Relaxed crystal structures

Sr4Ga6O13 (I-43m), relaxed in HSE06:
{"group": "I-43m", "cell": {"a": 9.271}, "sites": [["Sr", "8c", 0.1548, 0.1548, 0.1548], ["Ga", "12d", 0.25, 0.5, 0], ["O", "24g", 0.1435, 0.1435, 0.4142], ["O", "2a", 0, 0, 0]]}

Sr4Ga6O12(O2) (R3), relaxed in HSE06:
{"group": "R3", "cell": {"a": 13.13, "c": 8.146}, "sites": [["Sr", "3a", 0, 0, 0.316], ["Sr", "9b", 0.1205, 0.2148, -0.1241], ["Ga", "9b", -0.0037, -0.2535, 0.4755], ["Ga", "9b", -0.2555, -0.2509, 0.4917], ["O", "9b", 0.0952, 0.1874, 0.4483], ["O", "9b", 0.1816, 0.3739, 0.0751], ["O", "9b", -0.2781, -0.2712, -0.2846], ["O", "9b", 0.0208, -0.2869, -0.3144], ["O", "3a", 0, 0, 0.0213], ["O", "3a", 0, 0, -0.1593]]}

Ca4Ga4Al2O12(O2) (Cm), relaxed in HSE06:
{"group": "Cm", "cell": {"a": 9.083, "b": 12.687, "c": 7.79, "beta": 125.18}, "sites": [["Ca", "2a", 0.32, 0, 0.32], ["Ca", "2a", -0.0124, 0, -0.3253], ["Ca", "4b", -0.1717, 0.1574, -0.015], ["Al", "4b", 0.4905, 0.2516, 0.4903], ["Ga", "4b", 0.3634, 0.1273, 0.7378], ["Ga", "4b", 0.618, 0.128, 0.2445], ["O", "2a", 0.5371, 0, 0.2694], ["O", "4b", 0.4035, 0.1385, 0.5328], ["O", "2a", 0.2544, 0, -0.2934], ["O", "4b", -0.0143, 0.2697, 0.2643], ["O", "4b", -0.4166, 0.146, -0.0106], ["O", "4b", -0.1381, 0.1349, -0.5543], ["O", "4b", -0.2919, 0.273, -0.2815], ["O", "2a", -0.1543, 0, -0.1539], ["O", "2a", 0.0341, 0, 0.0304]]}

Ca4Ga4Al2O12(O2) (C2), relaxed in HSE06:
{"group": "I2", "cell": {"a": 9.048, "b": 8.977, "c": 9.133, "beta": 89}, "sites": [["Ca", "4c", 0.1708, 0.154, 0.1706], ["Ca", "4c", 0.1545, -0.1684, -0.1546], ["Al", "4c", 0.5029, -0.0095, 0.2506], ["Ga", "4c", 0.2453, 0.4905, -0.0027], ["Ga", "2b", 0, 0.2474, 0.5], ["Ga", "2b", 0, 0.7387, 0.5], ["O", "4c", 0.1454, 0.1345, 0.4112], ["O", "4c", 0.4132, 0.1264, 0.1459], ["O", "4c", 0.1333, 0.3998, 0.142], ["O", "4c", 0.1437, -0.1545, -0.4063], ["O", "4c", 0.4075, -0.1457, -0.1434], ["O", "4c", 0.1364, -0.4186, -0.1446], ["O", "4c", 0.0568, -0.0433, 0.0566]]}

Ca3MgGa6O12(O2) (R3m), relaxed in HSE06:
{"group": "R3m", "cell": {"a": 12.775, "c": 7.719}, "sites": [["Mg", "3a", 0, 0, 0.0258], ["Ca", "9b", 0.1028, 0.8972, 0.5755], ["Ga", "18c", 0.0856, 0.4191, 0.8394], ["O", "3a", 0, 0, 0.5727], ["O", "3a", 0, 0, 0.763], ["O", "9b", 0.0831, 0.9169, 0.1258], ["O", "9b", 0.1801, 0.8199, 0.7576], ["O", "18c", 0.002, 0.27, 0.4083]]}

Ca3MgGa6O12(O2) (Cm), relaxed in HSE06:
{"group": "Cm", "cell": {"a": 8.991, "b": 12.884, "c": 7.779, "beta": 126.5}, "sites": [["Mg", "2a", 0.3254, 0, 0.3163], ["Ca", "2a", 0.01, 0, -0.2926], ["Ca", "4b", -0.1601, 0.162, -0.0071], ["Ga", "4b", 0.4874, 0.2474, 0.488], ["Ga", "4b", 0.367, 0.1223, 0.7325], ["Ga", "4b", 0.6152, 0.1221, 0.2442], ["O", "2a", 0.5252, 0, 0.2746], ["O", "4b", 0.4067, 0.1227, 0.5252], ["O", "2a", 0.2521, 0, -0.2954], ["O", "4b", -0.0164, 0.2723, 0.2528], ["O", "4b", -0.4052, 0.132, -0.0055], ["O", "4b", -0.137, 0.1335, -0.5363], ["O", "4b", -0.2729, 0.2707, -0.2772], ["O", "4b", 0.0699, 0.0575, 0.0355]]}

SrCa3Ga4Al2O12(O2) (Cm), relaxed in HSE06:
{"group": "Cm", "cell": {"a": 9.127, "b": 12.725, "c": 7.811, "beta": 124.64}, "sites": [["Sr", "2a", 0.3084, 0, 0.3094], ["Ca", "2a", -0.019, 0, -0.3329], ["Ca", "4b", -0.1782, 0.1578, -0.0214], ["Al", "4b", 0.4917, 0.2534, 0.491], ["Ga", "4b", 0.3641, 0.1276, 0.7412], ["Ga", "4b", 0.6197, 0.1291, 0.2445], ["O", "2a", 0.543, 0, 0.2668], ["O", "4b", 0.4061, 0.1429, 0.5397], ["O", "2a", 0.2553, 0, -0.2931], ["O", "4b", -0.0139, 0.2697, 0.2649], ["O", "4b", -0.4188, 0.1488, -0.0113], ["O", "4b", -0.1386, 0.1341, -0.5591], ["O", "4b", -0.2947, 0.2753, -0.2816], ["O", "2a", -0.1753, 0, -0.1752], ["O", "2a", 0.0097, 0, 0.0089]]}

Ca4Ga4Al2O12(O2) (Cm), relaxed in HSE06:
{"group": "Cm", "cell": {"a": 8.958, "b": 12.762, "c": 7.859, "beta": 124.61}, "sites": [["Ca", "2a", 0.32, 0, 0.32], ["Ca", "2a", -0.0501, 0, -0.3651], ["Ca", "4b", -0.1736, 0.1544, 0.0035], ["Ga", "4b", 0.4814, 0.2443, 0.491], ["Ga", "4b", 0.3508, 0.1248, 0.7472], ["Al", "4b", 0.6079, 0.1247, 0.2373], ["O", "2a", 0.5551, 0, 0.2848], ["O", "4b", 0.3865, 0.1294, 0.5391], ["O", "2a", 0.2387, 0, -0.2699], ["O", "4b", -0.0287, 0.2841, 0.2549], ["O", "4b", -0.4281, 0.1393, -0.0048], ["O", "4b", -0.158, 0.1377, -0.5761], ["O", "4b", -0.2934, 0.2671, -0.2711], ["O", "2a", -0.1193, 0, -0.1236], ["O", "2a", 0.0077, 0, 0.1029]]}
